Relaxed structures: amorphous Hf68Ba19Al13 oxynitride with 31% N

A learned potential made each cell by melting and quenching, and DFT then relaxed it at 0 K.

A cell of the glass, with its volume free (Al5Ba8Hf28N19O43), relaxed in r2SCAN+rVV10:
103
Lattice="11.5472 0 0 0 11.5472 0 0 0 11.5472" pbc="T T T"
Hf 1.154 9.96 0.131
O 10.902 8.875 0.194
Ba 5.504 10.711 0.474
O 3.872 7.947 0.62
O 3.796 3.835 0.707
Hf 9.013 9.275 0.785
Hf 11.445 6.79 0.885
Ba 5.494 6.079 1.166
O 7.799 7.746 1.199
N 11.371 4.811 1.331
O 2.857 10.474 1.256
Ba 9.306 1.527 1.394
O 2.498 1.593 1.66
O 1.325 8.106 1.708
O 5.452 2.032 1.759
O 0.37 11.04 1.982
Al 3.865 2.615 2.106
Hf 3.265 8.638 2.349
O 8.539 3.949 2.55
N 9.405 10.148 2.602
N 10.429 7.304 2.725
Hf 11.437 9.224 2.89
O 5.114 9.52 2.853
Hf 2.048 0.069 2.956
Hf 10.388 4.594 3.105
Hf 8.306 7.379 3.187
O 3.911 7.06 3.324
N 6.592 6.209 3.461
O 10.945 2.724 3.59
O 1.918 9.69 3.653
O 3.572 3.046 3.78
Al 7.543 4.691 3.796
Ba 2.276 5.222 3.784
O 3.925 0.282 4.237
O 9.005 5.733 4.379
Hf 5.377 10.44 4.516
O 11.495 5.499 4.641
Hf 9.139 10.397 4.566
O 7.2 11.214 4.582
N 1.343 0.628 4.921
N 8.504 8.512 4.866
N 11.113 9.408 4.904
Hf 5.309 7.01 4.975
O 7.354 3.761 5.241
Hf 10.653 7.29 5.306
Hf 3.023 1.946 5.365
Hf 11.415 2.115 5.429
Al 1.176 10.223 5.574
O 9.863 0.56 5.77
N 1.536 3.352 5.938
O 3.649 6.298 5.861
N 5.598 8.891 5.865
O 2.493 9.218 6.134
O 10.212 3.782 6.186
Ba 7.119 1.575 6.326
N 6.695 6.24 6.402
Hf 8.478 4.951 6.525
N 0.823 6.912 6.633
Hf 0.337 4.873 6.746
Al 2.577 7.563 6.657
Hf 7.718 7.931 6.704
O 4.454 1.974 6.764
N 9.476 6.753 6.97
O 0.527 10.674 7.288
Hf 10.325 0.321 7.728
O 0.019 1.88 7.751
Ba 4.879 4.797 7.802
Hf 5.136 9.33 7.997
O 3.692 7.739 8.098
O 3.679 10.808 8.092
O 7.979 4.222 8.308
O 9.654 10.054 8.335
O 6.075 11.275 8.321
N 8.595 1.035 8.543
N 7.108 8.745 8.454
Hf 4.463 1.111 8.642
Al 1.271 2.879 8.719
O 2.592 4.193 8.735
O 11.528 4.447 8.706
Hf 1.808 10.906 8.772
N 2.442 1.408 8.928
Ba 11.157 7.931 8.868
Hf 7.879 10.584 9.144
O 5.868 2.542 9.182
Hf 7.991 2.637 9.62
N 1.823 9.139 9.945
Ba 7.738 6.4 9.99
O 4.878 9.128 10.025
O 4.242 5.917 10.21
Hf 3.415 7.84 10.175
N 0.814 0.042 10.604
N 1.191 3.165 10.719
Hf 2.676 4.73 10.664
O 4.271 1.172 10.797
O 9.574 3.082 10.793
Hf 11.031 4.344 10.758
O 10.236 6.284 10.816
O 1.492 6.272 10.987
Hf 2.166 1.452 11.067
O 6.7 4.326 11.055
N 8.04 10.424 11.129
O 7.296 1.606 11.274
Hf 5.658 2.677 11.407

A cell of the glass, with its volume free (Al5Ba8Hf27N19O41), relaxed in r2SCAN+rVV10:
100
Lattice="11.4186 0 0 0 11.4186 0 0 0 11.4186" pbc="T T T"
N 0.971 3.056 0.211
O 0.307 8.547 0.218
Hf 7.609 3.532 0.287
O 5.851 7.784 0.279
Ba 3.631 2.447 0.558
N 8.545 9.292 0.598
O 9.652 6.856 0.696
Hf 1.296 10.235 0.667
Hf 8.758 11.353 0.704
N 7.264 5.634 1.078
O 10.717 11.064 1.143
O 2.755 0.104 1.331
O 4.502 4.836 1.255
N 9.329 3.761 1.488
Hf 10.289 8.591 1.708
Hf 0.018 3.54 1.862
O 6.732 2.965 2.167
O 0.191 5.524 2.155
Hf 5.45 8.438 2.183
Hf 9.055 5.686 2.33
O 5.6 10.612 2.398
N 8.409 0.592 2.538
N 3.437 8.858 2.748
N 0.668 9.707 2.703
Hf 5.931 4.775 2.764
Ba 2.763 5.751 2.793
Hf 3.705 10.871 2.9
Hf 8.606 2.548 3.071
O 10.656 1.978 3.166
O 5.204 6.725 3.229
O 1.49 3.373 3.329
Hf 10.817 11.282 3.284
N 10.002 7.354 3.392
N 7.005 8.574 3.52
Hf 7.398 10.566 3.681
Al 1.873 8.796 3.805
O 10.153 4.309 4.039
O 4.612 4.25 4.107
N 7.621 5.386 4.055
N 9.428 10.14 4.135
O 3.431 0.763 4.36
Hf 11.333 6.048 4.52
Hf 6.562 7.047 4.784
O 0.405 0.654 4.946
O 8.023 2.714 4.949
Hf 0.369 2.819 4.852
N 1.441 7.39 4.943
Hf 9.422 8.351 5.211
O 2.242 9.869 5.19
Ba 5.481 2.198 5.343
O 6.875 11.29 5.387
Hf 8.725 4.527 5.755
O 0.831 4.608 5.825
Hf 2.257 0.292 5.95
N 9.977 6.383 6.006
Ba 9.321 0.546 6.314
O 7.703 8.086 6.266
O 10.212 3.027 6.352
O 5.404 6.971 6.364
O 10.694 9.204 6.507
O 1.603 2.221 6.561
Ba 3.283 5.702 6.664
Hf 1.297 8.657 6.728
O 3.851 0.821 7.09
N 7.557 5.15 7.401
O 4.685 3.553 7.572
O 1.562 10.615 7.706
Hf 0.105 3.784 7.769
Al 10.317 6.801 7.8
O 2.958 8.117 7.774
Ba 6.176 11.052 7.915
N 7.256 2.108 8.007
Hf 3.048 2.502 8.02
Hf 6.659 7.151 7.984
O 0.433 7.552 8.213
O 1.938 4.139 8.538
Hf 6.413 3.802 8.559
N 10.439 5.154 8.626
O 8.857 11.333 8.761
O 4.842 6.278 8.937
O 5.744 8.754 8.92
Al 8.661 5.442 9.022
N 8.847 7.371 9
O 10.976 2.208 9.06
Hf 8.823 1.827 9.286
Ba 10.442 9.546 9.332
Al 2.131 11.107 9.336
Hf 3.895 8.123 9.484
N 2.612 1.44 9.646
O 8.366 3.881 9.841
O 7.013 6.032 9.87
Al 0.848 1.841 10.296
O 2.783 9.75 10.291
O 0.689 11.399 10.455
O 5.718 3.777 10.559
Ba 0.77 5.999 10.652
O 3.377 6.787 10.944
Hf 5.234 5.816 11.039
N 8.043 1.539 11.115
Hf 7.954 7.428 11.179

A cell of the glass, with its volume free (Al6Ba7Hf26N18O41), relaxed in r2SCAN+rVV10:
98
Lattice="11.2093 0 0 0 11.2093 0 0 0 11.2093" pbc="T T T"
O 8.07 2.883 0.229
O 8.141 10.616 0.253
O 2.641 5.276 0.367
N 5.764 1.372 0.717
N 11.143 0.139 0.792
Hf 9.754 9.723 0.885
Hf 1.848 10.558 0.983
O 11.01 3.539 1.054
Hf 4.353 5.694 1.227
Hf 6.431 3.341 1.329
O 6.692 5.547 1.338
N 9.454 7.394 1.271
O 2.97 0.947 1.511
Hf 10.643 5.468 1.664
O 4.007 9.872 1.768
O 6.862 8.535 2.044
Hf 4.778 0.488 2.293
Ba 1.988 3.089 2.277
O 4.558 3.935 2.38
Hf 7.814 6.794 2.425
O 1.346 9.268 2.422
N 3.671 6.82 2.838
O 9.212 10.126 2.843
Ba 9.721 1.647 2.875
N 9.125 5.266 3.125
N 0.771 5.505 3.159
N 6.996 2.705 3.336
Hf 3.087 8.764 3.254
Al 7.595 9.546 3.262
O 6.392 10.821 3.504
O 4.561 1.576 4.03
O 6.338 5.387 4.139
O 1.047 1.047 4.201
Hf 4.939 3.778 4.338
O 7.982 8.067 4.283
Hf 7.919 4.176 4.45
Hf 2.453 6.022 4.364
O 3.355 10.348 4.59
Hf 10.67 5.273 4.743
O 2.959 3.256 4.814
Ba 10.998 9.825 4.799
Hf 6.671 1.096 4.92
O 9.802 3.462 5.031
N 2.261 7.891 5.007
O 8.54 0.728 5.185
Hf 2.693 1.154 5.164
O 10.494 7.266 5.539
O 4.008 5.257 5.634
Al 8.77 7.441 5.733
O 6.376 3.154 5.825
N 1.114 5.226 5.91
O 8.477 5.685 6.014
Ba 5.746 7.131 6.156
O 5.618 0.507 6.513
Hf 2.818 9.203 6.469
O 2.178 11.089 6.759
Hf 2.706 4.186 6.946
O 2.03 2.272 6.972
O 8.028 8.325 7.006
Ba 10.177 1.77 7.096
Hf 0.515 6.654 7.32
O 4.277 8.622 7.559
N 1.277 8.516 7.72
O 9.969 10.276 7.698
Hf 6.169 3.561 7.823
Al 8.45 5.408 7.828
O 8.49 3.64 8.143
Al 5.572 0.482 8.234
Al 2.325 0.975 8.168
N 6.612 5.535 8.203
N 4.189 3.575 8.251
O 9.939 6.341 8.259
N 1.814 5.467 8.458
Hf 8.379 9.327 8.666
O 3.904 0.66 8.92
Hf 0.336 9.887 8.957
O 6.845 10.653 9.022
N 0.802 0.682 9.063
N 6.25 1.977 9.117
O 10.835 3.546 9.601
Ba 3.033 7.533 9.615
O 9.33 1.575 9.825
Al 9.053 3.476 9.893
N 7.631 7.744 9.872
Hf 4.325 2.618 10.073
N 10.086 9.01 10.081
Hf 1.281 4.606 10.197
Hf 6.614 5.924 10.215
O 8.566 5.163 10.332
Hf 9.548 7.046 10.403
O 2.133 2.705 10.518
O 1.896 9.605 10.493
Hf 7.442 1.095 10.562
Hf 0.091 1.718 10.571
N 5.312 4.16 10.926
O 0.098 6.057 10.961
O 5.021 6.962 11.017
Ba 5.787 9.319 11.114

A cell of the glass, with its volume free (Al5Ba7Hf28N19O42), relaxed in r2SCAN+rVV10:
101
Lattice="11.2506 0 0 0 11.2506 0 0 0 11.2506" pbc="T T T"
Hf 10.806 0.36 0.03
Hf 5.517 8.101 0.039
N 2.98 8.488 0.146
N 7.017 4.24 0.214
N 7.355 7.305 0.202
Hf 0.861 7.904 0.225
O 1.532 0.873 0.283
Hf 8.481 9.163 0.35
Hf 6.062 0.556 0.527
Hf 8.443 5.636 0.528
O 4.577 4.649 1.126
O 7.538 1.843 1.264
N 9.522 10.686 1.488
N 1.988 6.452 1.628
O 10.705 1.813 1.707
Hf 2.861 1.261 1.798
O 2.033 3.191 1.807
Hf 6.211 3.483 2.001
O 5.142 8.212 2.018
N 4.9 1.638 2.072
N 9.851 5.837 2.113
N 0.318 8.501 2.065
O 2.825 10.39 2.114
Hf 3.092 8.167 2.225
Hf 3.041 4.877 2.426
O 6.694 10.753 2.384
Hf 8.926 1.188 2.608
N 8.295 8.478 2.68
Hf 0.271 6.581 2.973
N 7.213 4.853 3.178
Hf 10.118 9.469 3.185
Hf 6.476 8.928 3.412
Hf 0.541 2.789 3.459
N 1.977 1.228 3.649
O 4.543 3.873 3.597
O 3.936 6.447 3.594
Hf 8.549 6.546 3.622
Hf 5.705 0.691 3.657
O 7.215 2.047 3.838
O 9.762 2.723 3.837
O 1.269 4.819 3.771
O 2.308 8.391 4.094
O 4.55 10.144 4.162
Hf 2.3 10.511 4.209
O 9.103 11.157 4.285
N 10.329 7.579 4.434
Hf 5.568 5.363 4.466
O 6.626 7.198 4.564
O 0.354 10.08 4.696
Hf 8.281 3.564 4.985
O 6.801 10.019 5.172
O 8.916 5.449 5.302
Hf 3.12 7.006 5.444
O 5.207 1.059 5.542
O 0.657 2.804 5.463
Ba 3.137 2.665 5.776
Al 8.318 10.644 5.843
O 6.509 4.153 5.864
Hf 11.093 8.579 6.095
O 2.945 10.822 6.139
N 4.201 5.407 6.27
Hf 5.01 10.069 6.328
O 1.394 7.116 6.382
O 4.109 8.323 6.447
Ba 11.078 5.031 6.452
O 9.108 3.145 6.718
Ba 10.687 1.143 6.923
N 9.478 9.704 6.851
O 7.676 0.664 7.034
Al 6.092 1.431 6.968
Al 5.445 4.463 7.246
Ba 7.637 7.134 7.267
O 0.764 9.97 7.614
O 5.184 2.758 7.653
O 6.355 9.25 7.764
Al 2.288 10.849 7.773
O 5.148 0.201 7.878
N 10.332 7.41 7.988
O 2.461 1.281 8.324
O 6.34 5 8.626
Ba 2.833 7.42 8.711
Hf 10.375 9.344 8.846
O 3.209 9.978 8.968
Hf 7.031 10.67 9.036
Hf 4.307 1.622 9.276
Ba 8.302 2.947 9.335
Al 10.44 6.553 9.571
N 6.349 1.245 9.874
O 10.562 1.734 9.878
O 3.9 3.485 9.904
N 8.93 10.377 9.878
O 9.518 5.175 10.115
O 0.845 6.277 10.109
O 4.769 6.688 10.107
Hf 5.336 4.824 10.432
N 0.59 9.84 10.449
Ba 1.005 3.563 10.692
O 10.017 7.906 10.716
Hf 2.554 10.359 10.808
N 6.457 9.883 10.932
O 4.03 0.614 11.083

A cell of the glass, with its volume free (Al5Ba8Hf27N19O41), relaxed in r2SCAN+rVV10:
100
Lattice="11.3502 0 0 0 11.3502 0 0 0 11.3502" pbc="T T T"
O 6.839 7.541 0.393
N 3.954 8.259 0.405
O 0.726 2.585 0.484
O 1.78 6.606 0.641
N 7.812 4.209 0.663
O 4.756 2.081 0.821
Hf 1.044 4.58 0.914
N 4.962 5.605 0.9
O 10.13 8.293 0.901
Hf 10.951 10.232 1.018
O 1.378 9.091 1.055
Hf 7.517 10.893 1.143
Hf 6.699 2.708 1.395
Hf 3.911 3.874 1.67
O 9.24 10.581 2.032
Hf 5.564 7.452 2.058
O 6.287 9.641 2.108
Ba 9.26 5.857 2.256
Hf 2.387 7.764 2.331
O 0.722 11.277 2.33
O 7.382 1.197 2.464
Hf 0.752 2.017 2.478
O 2.573 5.157 2.51
N 0.038 4.03 2.746
Ba 4.429 0.149 2.786
O 5.593 3.609 2.762
N 2.641 2.393 2.899
O 7.023 6.824 3.196
N 0.913 7.013 3.547
N 4.072 7.376 3.488
O 2.622 9.593 3.548
Hf 1.24 4.997 4.038
Ba 8.182 9.023 4.06
O 0.036 1.362 4.305
Hf 1.11 10.871 4.406
Ba 8.826 1.499 4.502
O 4.703 1.884 4.746
Al 3.049 2.363 4.696
Ba 6.071 4.934 4.793
N 10.86 9.743 4.832
O 8.78 4.081 4.882
O 9.587 7.028 4.969
Hf 3.537 8.391 5.169
O 6.819 0.085 5.335
Hf 0.109 7.693 5.276
O 2.547 3.953 5.358
O 2.31 0.974 5.579
Al 5.659 1.256 6.024
O 2.224 9.825 6.004
N 0.257 5.409 6.079
Hf 9.526 5.371 6.069
N 5.364 8.412 6.109
O 2.24 7.28 6.32
Al 10.226 10.059 6.58
O 8.467 9.688 6.685
Ba 0.36 2.367 6.762
O 6.158 2.743 6.835
Hf 6.397 10.013 6.85
O 7.591 6.042 7.041
Hf 2.638 5.291 7.099
N 4.658 5.405 7.1
O 11.124 8.582 7.147
N 4.974 0.082 7.255
Hf 3.011 11.129 7.342
N 10.667 0.044 7.717
Hf 5.816 7.012 7.688
O 9.604 4.54 8.093
O 2.956 3.588 8.171
Hf 5.067 3.574 8.207
Hf 1.377 8.164 8.297
O 1.892 1.084 8.398
Al 8.049 5.211 8.542
O 6.407 8.907 8.569
N 2.798 9.627 8.805
N 2.009 6.224 8.935
Hf 0.055 5.222 9.121
O 6.693 4.285 9.223
O 10.951 7.185 9.172
Ba 9.023 8.874 9.213
O 0.514 3.225 9.259
Hf 0.425 11.254 9.377
O 4.459 2.101 9.544
N 5.188 6.806 9.648
O 8.14 6.44 9.72
Hf 2.301 2.494 10.02
N 0.583 9.331 10.091
Hf 5.735 8.79 10.544
Ba 9.528 2.649 10.564
Al 5.213 1.079 10.738
O 2.117 0.48 10.83
Hf 3.565 6.285 10.808
O 7.423 9.928 10.808
O 10.446 0.191 10.921
Hf 2.732 9.879 10.87
O 4.727 10.734 10.911
Hf 6.702 5.651 10.988
N 10.947 5.378 11.085
Hf 0.167 7.503 11.147
O 6.949 1.223 11.195
N 2.843 4.167 11.174

A cell of the glass, with its volume free (Al5Ba8Hf28N19O43), relaxed in r2SCAN+rVV10:
103
Lattice="11.4556 0 0 0 11.4556 0 0 0 11.4556" pbc="T T T"
N 5.236 7.968 0.039
Hf 2.622 3.384 0.292
N 10.636 9.024 0.298
O 8.492 6.97 0.432
O 6.293 5.303 0.649
N 10.02 1.454 0.699
N 7.782 10.022 0.684
Hf 9.603 10.828 0.707
N 4.887 10.601 0.818
O 3.14 1.545 1.028
Al 4.025 8.97 1.114
Ba 10.5 4.641 1.281
Hf 0.51 1.348 1.416
Al 9.75 7.838 1.371
Hf 1.14 8.941 1.361
O 3.676 4.539 1.496
O 1.161 10.919 1.746
O 5.829 2.675 1.894
Al 5.35 4.385 1.899
Hf 4.829 0.801 1.955
O 1.195 3.123 2.057
Hf 7.14 6.635 2.07
O 11.224 7.243 2.194
O 8.378 5.217 2.721
N 3.028 8.703 2.703
Hf 7.462 9.953 2.683
O 8.689 8.011 2.771
N 9.328 10.752 2.821
O 6.165 8.222 3.122
O 6.485 0.186 3.15
Ba 8.418 1.933 3.179
Ba 2.058 5.802 3.224
O 10.96 1.381 3.277
O 5.916 5.357 3.27
O 3.746 0.404 3.511
Hf 2.279 10.527 3.826
O 0.447 9.446 3.88
O 11.107 4.341 4.003
Hf 0.79 2.649 4.231
Hf 10.289 7.801 4.197
Hf 4.421 8.196 4.333
Hf 10.644 11.003 4.546
Hf 7.587 5.139 4.721
O 2.541 3.591 4.798
N 1.325 0.597 4.878
N 3.652 6.579 5.121
O 0.307 6.771 5.081
N 9.14 6.38 5.232
Ba 4.812 2.021 5.309
O 9.617 9.294 5.272
O 3.279 9.654 5.324
N 8.145 3.395 5.595
O 9.483 0.716 5.795
Hf 10.733 5.183 5.841
N 0.224 2.926 6.216
O 5.446 8.445 6.161
N 6.421 5.583 6.39
Hf 2.035 4.021 6.704
O 11.405 10.684 6.66
O 5.387 0.038 6.827
Hf 9.662 2.427 6.81
Hf 1.264 0.785 6.919
Hf 4.586 6.459 6.901
Ba 7.882 8.095 6.922
Ba 1.028 8.34 7.01
Hf 4.251 9.892 7.177
N 0.763 5.404 7.43
Hf 7.203 4.097 7.543
O 2.739 2.294 7.635
O 9.497 4.461 7.591
O 3.745 4.679 7.63
O 3.451 8.043 7.746
O 7.892 10.584 7.671
O 2.548 10.905 7.707
Hf 9.803 10.98 7.939
N 5.799 2.657 7.963
Hf 6.787 0.747 8.169
O 11.183 1.231 8.242
O 10.123 9.015 8.365
N 8.596 1.821 8.465
Al 4.138 3.152 8.489
O 5.026 6.56 9.131
O 4.69 9.696 9.247
Al 9.29 4.976 9.303
N 7.479 5.033 9.383
Hf 0.708 5.756 9.448
O 1.777 7.305 9.504
N 10.287 6.443 9.747
O 7.508 8.29 9.737
Hf 3.664 7.971 9.835
O 6.294 0.343 10.019
O 9.826 11.188 10.022
Hf 10.418 1.779 10.12
Hf 9.543 8.267 10.077
O 3.876 3.089 10.206
Ba 2.959 0.09 10.319
O 9.902 3.692 10.336
Hf 6.53 6.581 10.415
Ba 6.909 2.854 10.829
Hf 6.186 9.888 10.838
O 0.92 1.864 10.9
O 1.289 4.724 11.062
N 2.53 8.957 11.411
